Relaxed surfaces of Cs4Zn3F10 (Cmce)

Miller indices refer to the conventional cell with roughly a = 6.2 Å, b = 14.5 Å, c = 13.8 Å. A slab's termination, or an adsorbate's site, needn't be the most stable one. Unless it was free, the lattice is the bulk crystal's, which may come from another functional.

A (001) slab (8 Cs, 20 F and 6 Zn atoms), relaxed in r2SCAN:
34
Lattice="6.1985 0 0 3.0992 7.2624 0 0 0 30.1773" pbc="T T F"
F 4.401 1.755 8.47
Cs 6.203 6.608 9.501
Zn 5.897 1.783 9.614
F 3.092 7.026 9.594
F 6.369 3.616 9.683
Cs 3.081 3.75 10.213
F 1.33 1.433 11.054
F 4.837 1.425 11.316
Zn 3.162 7.242 11.629
F 4.484 5.799 12.106
F 8.015 5.815 12.132
Cs 6.247 3.538 13.154
F 6.268 0.309 13.647
Cs 3.125 0.611 13.555
F 3.141 3.575 13.63
Zn 3.142 5.492 13.776
F 4.694 5.576 15.086
F 7.793 5.576 15.092
Zn 6.242 5.492 16.401
F 3.169 0.309 16.531
F 6.24 3.575 16.547
Cs 6.224 0.611 16.622
Cs 3.147 3.538 17.023
F 4.915 5.815 18.045
F 7.583 5.799 18.072
Zn 6.261 7.242 18.548
F 1.738 1.425 18.862
F 4.429 1.433 19.123
Cs 6.18 3.75 19.964
F 3.27 3.616 20.494
Zn 2.797 1.783 20.564
F 6.191 7.026 20.583
Cs 3.104 6.608 20.676
F 1.301 1.755 21.708

A (001) slab (8 Cs, 20 F and 6 Zn atoms), relaxed in r2SCAN with the first 12 atoms held:
34
Lattice="6.1985 0 0 3.0992 7.2624 0 0 0 29.7655" pbc="T T F"
F 1.55 1.636 13.142
F 4.649 1.636 13.142
Zn 6.198 1.755 14.445
F 6.198 3.679 14.551
F 3.099 6.903 14.591
Cs 6.198 6.615 14.677
Cs 3.099 3.716 15.089
F 1.329 1.446 16.075
F 4.87 1.446 16.075
Zn 0 0 16.592
F 4.428 5.817 17.108
F 7.969 5.817 17.108
Cs 3.099 3.681 8.628
F 4.823 5.79 9.285
F 7.574 5.79 9.285
Zn 6.198 7.024 9.769
F 1.83 1.342 10.154
F 4.368 1.342 10.154
Cs 6.198 3.673 11.325
Cs 3.099 6.66 11.541
F 3.099 3.613 11.638
Zn 3.099 1.678 11.808
F 6.198 6.845 11.792
Cs 6.198 3.483 17.968
F 3.099 3.528 18.327
F 6.198 0.329 18.619
Cs 3.099 0.651 18.583
Zn 3.099 5.414 18.678
F 4.619 5.56 19.997
F 7.778 5.56 19.997
Zn 6.198 5.131 21.111
F 6.198 3.292 21.239
Cs 6.198 0.397 21.682
F 6.198 6.678 22.13

A (010) slab (16 Cs, 40 F and 12 Zn atoms), relaxed in r2SCAN with the first 30 atoms held:
68
Lattice="6.1985 0 0 0 13.7973 0 0 0 30.9048" pbc="T T F"
Cs 3.099 8.402 13.182
F 0 8.939 13.219
F 3.099 11.757 13.219
Cs 0 12.294 13.182
F 0 2.04 13.315
F 3.099 4.858 13.315
Cs 3.099 1.503 13.351
Cs 0 5.395 13.351
Zn 0 9.046 15.143
Zn 3.099 11.65 15.143
F 1.55 10.348 15.262
F 4.649 10.348 15.262
F 1.329 7.415 15.452
F 4.87 7.415 15.452
F 1.77 13.281 15.452
F 4.428 13.281 15.452
Cs 0 1.915 16.25
Cs 3.099 4.984 16.25
F 3.099 2.001 16.539
F 0 4.898 16.539
Zn 3.099 0 16.898
Zn 0 6.899 16.898
F 0 8.899 17.258
F 3.099 11.797 17.258
Cs 3.099 8.814 17.546
Cs 0 11.882 17.546
F 1.77 0.517 18.344
F 4.428 0.517 18.344
F 1.329 6.382 18.344
F 4.87 6.382 18.344
F 4.646 7.26 8.395
F 1.547 13.436 8.395
Cs 3.12 1.98 8.989
Cs 0.021 4.918 8.989
F 0.025 1.92 9.318
F 3.124 4.979 9.318
Zn 3.334 7.001 9.724
Zn 0.235 13.695 9.724
F 2.977 8.856 10.138
F 6.076 11.84 10.138
Cs 0.008 8.902 10.27
Cs 3.107 11.794 10.27
F 4.905 0.459 10.973
F 1.806 6.439 10.973
F 1.412 0.542 11.215
F 4.511 6.356 11.215
F 4.633 3.425 11.251
F 1.534 3.474 11.251
Zn 6.191 2.123 11.388
Zn 3.092 4.775 11.388
F 1.553 3.449 18.508
F 4.653 3.449 18.508
Zn 3.102 2.143 18.605
Zn 0.003 4.755 18.605
F 1.484 10.26 20.077
F 4.583 10.435 20.077
F 3.108 2.09 20.539
F 0.008 4.809 20.539
Cs 0.009 1.787 20.627
Cs 3.108 5.112 20.627
Cs 0.026 7.761 20.636
Cs 3.125 12.934 20.636
F 3.115 7.937 21.195
F 0.016 12.759 21.195
Zn 3.332 9.79 21.44
Zn 0.233 10.906 21.44
F 5.102 9.993 22.498
F 2.003 10.703 22.498

A (111) slab (16 Cs, 40 F and 12 Zn atoms), relaxed in r2SCAN:
68
Lattice="7.8961 0 0 2.4329 14.9287 0 0 0 25.9254" pbc="T T F"
Cs 5.145 6.006 8.263
F 0.86 2.036 8.424
F 7.665 7.411 8.528
F 3.417 3.397 8.588
Cs 7.141 13.296 8.623
Cs 2.15 9.861 8.662
F 4.559 11.749 8.8
Zn 2.489 1.558 9.138
F 5.044 8.707 9.411
F 7.27 10.351 9.405
F 4.407 1.184 9.606
Cs 1 4.938 9.704
F 4.496 14.6 9.707
F 9.821 12.871 9.782
F 6.163 3.884 9.974
Zn 7.102 8.331 10.136
Zn 5.415 10.541 10.177
Zn 4.34 3.141 10.322
Zn 3.767 12.82 10.382
F 2.447 2.467 10.939
Cs 7.398 1.149 10.961
F 3.978 5.058 10.982
F 6.387 6.615 11.033
F 8.881 8.354 10.969
F 3.586 10.78 11.073
F 5.76 12.361 11.084
F 6.25 9.436 11.691
Zn 5.889 4.853 11.877
Cs 3.684 7.82 12.089
F 5.101 2.907 12.175
Cs 8.68 11.371 12.203
F 3.325 13.479 12.269
Cs 3.577 0.1 12.433
F 7.673 4.47 12.498
F 8.716 14.502 13.427
Cs 2.484 3.943 13.492
F 5.168 5.493 13.657
Cs 7.709 7.601 13.723
F 0.96 1.136 13.75
Cs 4.81 11.152 13.836
Zn 2.605 14.119 14.048
F 2.244 9.536 14.234
F 2.734 6.611 14.842
F 4.907 8.192 14.853
F 2.107 12.357 14.893
F 4.516 13.913 14.944
F 3.614 1.576 14.986
Cs 6.558 2.894 14.964
F 7.508 10.618 14.957
Zn 4.726 6.152 15.543
Zn 1.72 0.902 15.604
Zn 3.078 8.431 15.749
Zn 9.287 10.641 15.79
F 7.793 0.159 15.951
F 6.568 6.1 16.144
F 3.997 4.372 16.219
Cs 7.493 14.034 16.222
F 1.653 2.859 16.319
F 9.12 8.621 16.52
F 3.449 10.265 16.515
Zn 3.571 2.485 16.788
F 3.934 7.223 17.125
F 2.644 0.646 17.337
Cs 1.352 5.676 17.302
Cs 6.343 9.111 17.263
F 8.725 11.561 17.397
F 5.201 2.007 17.502
Cs 3.348 12.966 17.663

A (021) slab (16 Cs, 40 F and 12 Zn atoms), relaxed in r2SCAN with the first 24 atoms held:
68
Lattice="6.1985 0 0 3.0992 15.5919 0 0 0 29.233" pbc="T T F"
Cs 6.198 6.444 12.471
F 3.099 14.808 12.483
Cs 6.198 14.866 12.778
Zn 3.099 12.87 13.097
Cs 6.198 10.874 13.415
Cs 3.099 3.704 13.722
F 3.099 10.932 13.71
F 6.198 3.246 14.004
F 4.428 13.086 14.616
F 7.969 13.086 14.616
Cs 3.099 8.158 14.845
F 6.198 8.368 15.06
F 3.099 0.753 15.317
F 1.329 5.635 15.271
F 4.87 5.635 15.271
Cs 6.198 0.26 15.535
Zn 3.099 11.787 15.65
Zn 6.198 4.048 15.757
F 4.649 10.58 16.151
F 7.748 10.58 16.151
Zn 6.198 6.765 16.31
F 1.55 2.951 16.468
F 4.649 2.951 16.468
Zn 6.198 9.483 16.863
Cs 6.194 4.67 8.261
F 5.891 9.812 8.306
F 3.11 5.011 8.593
Cs 6.194 12.576 8.945
F 1.792 2.195 8.99
F 4.388 2.187 8.986
F 3.091 12.759 9.055
F 1.582 7.285 9.396
Zn 6.222 8.394 9.432
F 4.741 7.168 9.537
Zn 3.091 0.791 9.628
Zn 3.091 3.472 9.857
F 4.734 15.115 9.997
F 7.653 15.119 10.006
Zn 3.101 6.186 10.241
Cs 3.169 10.024 10.488
Zn 3.093 13.953 10.527
F 1.735 4.617 10.837
F 4.434 4.575 10.876
F 6.316 9.188 11.162
F 3.085 1.895 11.325
Cs 6.189 2.021 11.354
F 4.446 12.663 11.595
F 7.955 12.661 11.594
F 3.083 7.091 11.934
Zn 3.094 1.724 16.981
Cs 6.183 13.248 17.11
F 4.865 7.899 17.326
F 7.532 7.898 17.327
F 3.091 12.76 17.322
F 6.198 5.188 17.594
F 4.514 0.37 17.878
Cs 3.103 5.41 17.908
F 1.79 0.444 18.081
F 6.199 10.149 18.669
Cs 3.099 9.854 18.805
F 3.13 2.474 18.92
Cs 6.23 2.663 19.149
Zn 3.332 0.52 19.494
Cs 3.096 14.168 19.865
Cs 6.193 7.435 20.005
F 5.998 14.326 19.993
F 3.112 7.332 20.087
F 4.694 0.877 20.774
